Relaxed structures: Pm-3m Ni3Ge(110) on C2/c YNbO4(010)

3 cells of Ni3Ge(110) on 2 of YNbO4(010), with [1-10] along [001]; the film is strained by +4.8% and −3.1% in the plane and +0.0% along its normal. The learned potential PET-MAD placed the film on the substrate, for up to three pairs of terminations. DFT then relaxed up to 6 Å on each side of the interface, with the rest of the substrate held and the rest of the film rigid, and the same atoms of each slab alone.

The interface (15 Ge, 16 Nb, 45 Ni, 64 O and 16 Y atoms), relaxed in r2SCAN+rVV10:
156
Lattice="5.0729 0 0 0.8027 10.5399 0 0 0 48" pbc="T T F"
O 2.792 1.097 7.123
O 5.225 4.184 7.124
O 3.193 6.367 7.123
O 5.627 9.454 7.124
Y 1.469 2.636 8.114
Y 1.871 7.906 8.114
Nb 3.804 0.003 8.179
Nb 4.206 5.273 8.179
O 5.032 1.264 9.005
O 2.984 4.005 9
O 5.433 6.534 9.005
O 3.386 9.275 9
O 2.441 1.314 9.812
O 0.501 3.956 9.812
O 2.843 6.584 9.812
O 0.902 9.226 9.812
Nb 1.268 0.001 10.586
Nb 1.669 5.271 10.586
Y 4.007 2.635 10.835
Y 4.408 7.905 10.835
O 5.134 0.844 11.711
O 2.877 4.426 11.709
O 5.536 6.114 11.711
O 3.278 9.696 11.709
O 2.663 1.791 12.595
O 0.275 3.479 12.595
O 3.065 7.061 12.595
O 0.676 8.748 12.595
Y 3.805 0 13.493
Y 4.206 5.27 13.493
Nb 1.469 2.635 13.734
Nb 1.87 7.905 13.734
O 0.308 1.34 14.554
O 2.63 3.93 14.554
O 0.71 6.609 14.554
O 3.031 9.2 14.554
O 2.845 1.34 15.249
O 5.166 3.93 15.249
O 3.246 6.609 15.249
O 5.567 9.2 15.249
Nb 4.005 2.635 16.069
Nb 4.407 7.905 16.069
Y 1.268 0 16.31
Y 1.67 5.27 16.31
O 5.2 1.791 17.208
O 2.811 3.479 17.208
O 5.601 7.061 17.208
O 3.212 8.748 17.208
O 2.61 0.844 18.058
O 5.401 4.426 18.058
O 3.012 6.114 18.058
O 5.802 9.696 18.058
Y 1.469 2.635 18.956
Y 1.87 7.905 18.956
Nb 3.805 0 19.198
Nb 4.206 5.27 19.198
O 4.965 1.296 20.017
O 3.045 3.975 20.017
O 5.367 6.565 20.017
O 3.447 9.244 20.017
O 2.429 1.296 20.712
O 0.509 3.975 20.712
O 2.83 6.565 20.712
O 0.91 9.244 20.712
Nb 1.268 0 21.532
Nb 1.67 5.27 21.532
Y 4.005 2.635 21.773
Y 4.407 7.905 21.773
O 0.074 0.844 22.672
O 2.864 4.426 22.672
O 0.475 6.114 22.672
O 3.265 9.696 22.672
O 2.674 1.779 23.537
O 5.337 3.491 23.537
O 3.055 7.053 23.524
O 0.686 8.757 23.524
Y 3.834 0.003 24.43
Y 4.177 5.268 24.43
Nb 1.469 2.636 24.651
Nb 1.871 7.906 24.673
O 0.318 1.354 25.473
O 2.622 3.917 25.472
O 0.61 6.653 25.454
O 3.132 9.158 25.454
O 2.858 1.289 26.241
O 5.154 3.982 26.239
O 3.086 6.631 26.194
O 5.728 9.18 26.194
Nb 4.407 7.905 26.897
Nb 4.006 2.635 27.022
Y 1.307 0.006 27.232
Y 1.632 5.266 27.232
O 0.179 1.742 28.084
O 2.764 3.534 28.084
O 5.238 6.761 28.094
O 3.577 9.051 28.094
Ni 0.222 2.573 29.805
Ni 2.726 2.704 29.805
Ni 0.507 6.23 29.849
Ni 3.243 9.587 29.849
Ni 3.034 6.138 29.965
Ni 5.789 9.679 29.966
Ni 1.357 0.864 31.017
Ge 3.82 0.888 30.959
Ni 1.591 4.413 31.017
Ge 4.201 4.389 30.959
Ni 1.875 7.908 31.085
Ge 4.412 7.909 31.059
Ni 0.203 2.635 32.232
Ni 2.746 2.642 32.231
Ni 2.977 6.136 32.34
Ni 5.513 6.146 32.267
Ni 0.776 9.681 32.341
Ni 3.312 9.671 32.266
Ge 1.347 0.892 33.494
Ni 3.877 0.895 33.495
Ge 1.602 4.385 33.494
Ni 4.145 4.382 33.495
Ge 1.876 7.909 33.536
Ni 4.412 7.909 33.52
Ni 0.21 2.635 34.741
Ni 2.738 2.642 34.74
Ni 0.483 6.144 34.75
Ni 3.268 9.674 34.749
Ni 3.022 6.144 34.778
Ni 5.802 9.674 34.779
Ni 1.341 0.882 35.992
Ge 3.877 0.882 35.992
Ni 1.609 4.396 35.992
Ge 4.145 4.396 35.992
Ni 1.876 7.909 35.992
Ge 4.413 7.909 35.992
Ni 0.208 2.639 37.237
Ni 2.743 2.64 37.235
Ni 0.476 6.153 37.237
Ni 3.011 6.154 37.235
Ni 0.743 9.666 37.237
Ni 3.278 9.667 37.235
Ni 3.876 0.883 38.449
Ni 4.144 4.396 38.449
Ni 4.411 7.91 38.449
Ge 1.34 0.882 38.458
Ge 1.608 4.395 38.458
Ge 1.875 7.909 38.458
Ni 2.755 2.64 39.751
Ni 5.264 2.641 39.752
Ni 3.022 6.153 39.751
Ni 5.532 6.154 39.752
Ni 3.29 9.666 39.751
Ni 5.799 9.668 39.752
Ni 1.339 0.884 40.855
Ge 3.874 0.884 40.872
Ni 1.607 4.397 40.855
Ge 4.142 4.397 40.872
Ni 1.874 7.91 40.855
Ge 4.41 7.91 40.872

The strained slab of Pm-3m Ni3Ge(110) alone (15 Ge and 45 Ni atoms), relaxed in r2SCAN+rVV10:
60
Lattice="5.0729 0 0 0.8027 10.5399 0 0 0 24" pbc="T T F"
Ni 2.728 2.624 6.516
Ni 0.227 2.659 6.516
Ni 2.997 6.139 6.516
Ni 0.494 6.171 6.516
Ni 0.765 9.688 6.515
Ni 3.267 9.655 6.517
Ge 3.882 0.886 7.539
Ge 4.148 4.398 7.539
Ge 4.418 7.913 7.537
Ni 1.343 0.886 7.646
Ni 1.612 4.399 7.644
Ni 1.88 7.912 7.643
Ni 0.21 2.641 8.894
Ni 2.748 2.644 8.893
Ni 0.477 6.154 8.893
Ni 3.015 6.158 8.892
Ni 0.741 9.664 8.892
Ni 3.279 9.67 8.894
Ge 1.343 0.885 10.114
Ni 3.88 0.885 10.089
Ge 1.612 4.399 10.113
Ni 4.148 4.399 10.09
Ge 1.879 7.912 10.113
Ni 4.415 7.912 10.09
Ni 0.207 2.643 11.357
Ni 2.745 2.64 11.355
Ni 0.475 6.156 11.357
Ni 3.013 6.154 11.356
Ni 0.742 9.668 11.357
Ni 3.28 9.666 11.356
Ni 1.343 0.884 12.589
Ge 3.88 0.884 12.589
Ni 1.611 4.398 12.589
Ge 4.147 4.398 12.589
Ni 1.878 7.911 12.589
Ge 4.415 7.911 12.589
Ni 0.21 2.641 13.834
Ni 2.745 2.643 13.831
Ni 0.478 6.155 13.834
Ni 3.013 6.156 13.831
Ni 0.746 9.668 13.834
Ni 3.281 9.669 13.831
Ni 3.878 0.885 15.046
Ni 4.146 4.398 15.046
Ni 4.413 7.912 15.046
Ge 1.342 0.884 15.055
Ge 1.61 4.397 15.055
Ge 1.877 7.911 15.055
Ni 2.757 2.642 16.347
Ni 5.266 2.643 16.348
Ni 3.024 6.155 16.347
Ni 5.534 6.156 16.348
Ni 3.292 9.668 16.347
Ni 5.801 9.67 16.348
Ni 1.341 0.886 17.451
Ge 3.877 0.886 17.469
Ni 1.609 4.399 17.451
Ge 4.144 4.399 17.469
Ni 1.877 7.913 17.451
Ge 4.412 7.913 17.469

The interface (15 Ge, 16 Nb, 45 Ni, 64 O and 16 Y atoms), relaxed in r2SCAN+rVV10:
156
Lattice="5.0729 0 0 0.8027 10.5399 0 0 0 48" pbc="T T F"
O 2.792 1.097 7.013
O 5.225 4.184 7.015
O 3.193 6.367 7.013
O 5.627 9.454 7.015
Y 1.469 2.636 8.004
Y 1.871 7.906 8.004
Nb 3.804 0.003 8.069
Nb 4.206 5.273 8.069
O 5.032 1.264 8.896
O 2.984 4.005 8.89
O 5.433 6.534 8.896
O 3.386 9.275 8.89
O 2.441 1.314 9.702
O 0.501 3.956 9.702
O 2.843 6.584 9.702
O 0.902 9.226 9.702
Nb 1.268 0.001 10.477
Nb 1.669 5.271 10.477
Y 4.007 2.635 10.726
Y 4.408 7.905 10.726
O 5.134 0.844 11.602
O 2.877 4.426 11.599
O 5.536 6.114 11.602
O 3.278 9.696 11.599
O 2.663 1.791 12.485
O 0.275 3.479 12.485
O 3.065 7.061 12.485
O 0.676 8.748 12.485
Y 3.805 0 13.383
Y 4.206 5.27 13.383
Nb 1.469 2.635 13.625
Nb 1.87 7.905 13.625
O 0.308 1.34 14.445
O 2.63 3.93 14.445
O 0.71 6.609 14.445
O 3.031 9.2 14.445
O 2.845 1.34 15.139
O 5.166 3.93 15.139
O 3.246 6.609 15.139
O 5.567 9.2 15.139
Nb 4.005 2.635 15.959
Nb 4.407 7.905 15.959
Y 1.268 0 16.201
Y 1.67 5.27 16.201
O 5.2 1.791 17.099
O 2.811 3.479 17.099
O 5.601 7.061 17.099
O 3.212 8.748 17.099
O 2.61 0.844 17.949
O 5.401 4.426 17.949
O 3.012 6.114 17.949
O 5.802 9.696 17.949
Y 1.469 2.635 18.847
Y 1.87 7.905 18.847
Nb 3.805 0 19.088
Nb 4.206 5.27 19.088
O 4.965 1.296 19.908
O 3.045 3.975 19.908
O 5.367 6.565 19.908
O 3.447 9.244 19.908
O 2.429 1.296 20.603
O 0.509 3.975 20.603
O 2.83 6.565 20.603
O 0.91 9.244 20.603
Nb 1.268 0 21.423
Nb 1.67 5.27 21.423
Y 4.005 2.635 21.664
Y 4.407 7.905 21.664
O 0.074 0.844 22.562
O 2.864 4.426 22.562
O 0.475 6.114 22.562
O 3.265 9.696 22.562
O 2.668 1.786 23.404
O 0.274 3.499 23.413
O 3.066 7.056 23.438
O 0.681 8.754 23.436
Y 4.214 5.278 24.322
Y 4.608 10.538 24.307
Nb 1.475 2.642 24.532
Nb 1.868 7.899 24.576
O 0.278 1.359 25.298
O 2.672 3.922 25.351
O 0.667 6.628 25.357
O 3.101 9.162 25.38
O 2.781 1.32 26.062
O 5.243 3.964 26.103
O 3.15 6.621 26.139
O 5.671 9.199 26.13
Nb 4.007 2.629 26.818
Nb 4.391 7.938 26.877
Y 1.293 0.021 27.106
Y 1.707 5.24 27.133
O 5.11 1.667 27.885
O 2.939 3.564 28.009
O 5.394 6.818 27.985
O 3.465 8.994 28.061
Ni 3.316 9.922 29.847
Ni 2.762 2.945 29.923
Ni 3.017 6.48 30.141
Ge 5.566 6.526 30.105
Ge 0.815 10.002 30.112
Ge 0.254 2.912 30.167
Ni 1.419 1.158 31.182
Ni 3.91 1.194 31.177
Ni 1.603 4.719 31.154
Ni 4.191 4.715 31.206
Ni 1.897 8.225 31.247
Ni 4.464 8.243 31.232
Ge 2.788 2.976 32.415
Ge 3.319 9.973 32.443
Ni 0.26 2.929 32.524
Ni 0.511 6.463 32.537
Ge 3.051 6.458 32.539
Ni 0.782 10.003 32.513
Ni 1.391 1.189 33.718
Ni 3.902 1.208 33.708
Ni 1.656 4.695 33.697
Ni 4.191 4.687 33.722
Ni 1.91 8.235 33.732
Ni 4.45 8.233 33.729
Ge 0.245 2.941 34.994
Ni 2.777 2.952 34.951
Ge 0.512 6.461 34.986
Ni 3.048 6.461 34.965
Ge 0.782 9.993 34.986
Ni 3.322 9.981 34.957
Ni 1.381 1.195 36.206
Ni 3.917 1.195 36.206
Ni 1.648 4.708 36.206
Ni 4.185 4.708 36.206
Ni 1.916 8.222 36.206
Ni 4.452 8.222 36.206
Ge 2.783 2.953 37.438
Ge 3.05 6.466 37.438
Ge 3.318 9.979 37.438
Ni 0.246 2.952 37.462
Ni 0.514 6.465 37.462
Ni 0.782 9.979 37.462
Ni 1.376 1.189 38.653
Ni 3.918 1.202 38.652
Ni 1.644 4.703 38.653
Ni 4.186 4.715 38.652
Ni 1.911 8.216 38.653
Ni 4.453 8.228 38.652
Ni 2.782 2.953 39.905
Ni 3.05 6.466 39.905
Ni 3.317 9.979 39.905
Ge 0.248 2.954 40.002
Ge 0.516 6.467 40.002
Ge 0.783 9.98 40.002
Ni 1.398 1.212 41.028
Ni 3.906 1.183 41.026
Ni 1.665 4.725 41.028
Ni 4.174 4.696 41.026
Ni 1.933 8.238 41.028
Ni 4.441 8.209 41.026

The strained slab of Pm-3m Ni3Ge(110) alone (15 Ge and 45 Ni atoms), relaxed in r2SCAN+rVV10:
60
Lattice="5.0729 0 0 0.8027 10.5399 0 0 0 24" pbc="T T F"
Ge 0.251 2.964 6.533
Ni 2.789 2.964 6.548
Ge 0.519 6.477 6.533
Ni 3.056 6.477 6.548
Ge 0.786 9.991 6.533
Ni 3.324 9.99 6.548
Ni 1.373 1.208 7.651
Ni 3.937 1.207 7.652
Ni 1.641 4.721 7.651
Ni 4.204 4.72 7.652
Ni 1.908 8.234 7.651
Ni 4.472 8.233 7.652
Ge 2.791 2.963 8.944
Ge 3.059 6.477 8.944
Ge 3.326 9.99 8.944
Ni 0.255 2.964 8.956
Ni 0.522 6.477 8.956
Ni 0.79 9.99 8.956
Ni 1.388 1.207 10.164
Ni 3.926 1.206 10.165
Ni 1.656 4.721 10.164
Ni 4.194 4.72 10.165
Ni 1.923 8.234 10.164
Ni 4.461 8.233 10.165
Ge 0.255 2.963 11.429
Ni 2.791 2.963 11.404
Ge 0.522 6.476 11.429
Ni 3.059 6.476 11.404
Ge 0.79 9.989 11.429
Ni 3.326 9.989 11.404
Ni 1.389 1.206 12.646
Ni 3.925 1.206 12.646
Ni 1.657 4.719 12.646
Ni 4.193 4.719 12.646
Ni 1.924 8.232 12.646
Ni 4.46 8.232 12.646
Ni 0.255 2.963 13.901
Ge 2.791 2.964 13.877
Ni 0.522 6.476 13.901
Ge 3.059 6.477 13.877
Ni 0.79 9.989 13.901
Ge 3.326 9.99 13.877
Ni 1.384 1.2 15.092
Ni 3.926 1.212 15.092
Ni 1.652 4.713 15.092
Ni 4.194 4.726 15.092
Ni 1.919 8.227 15.092
Ni 4.462 8.239 15.092
Ni 2.79 2.963 16.344
Ni 3.058 6.476 16.344
Ni 3.326 9.99 16.344
Ge 0.256 2.965 16.442
Ge 0.524 6.478 16.442
Ge 0.791 9.991 16.442
Ni 1.406 1.222 17.467
Ni 3.914 1.193 17.466
Ni 1.673 4.736 17.467
Ni 4.182 4.707 17.466
Ni 1.941 8.249 17.467
Ni 4.449 8.22 17.466
